Relaxed crystal structures

NiCrS2 (P-3m1), relaxed in r2SCAN:
{"group": "P-3m1", "cell": {"a": 3.448, "c": 5.634}, "sites": [["Cr", "1a", 0, 0, 0], ["Ni", "1b", 0, 0, 0.5], ["S", "2d", "1/3", "2/3", 0.2544]]}
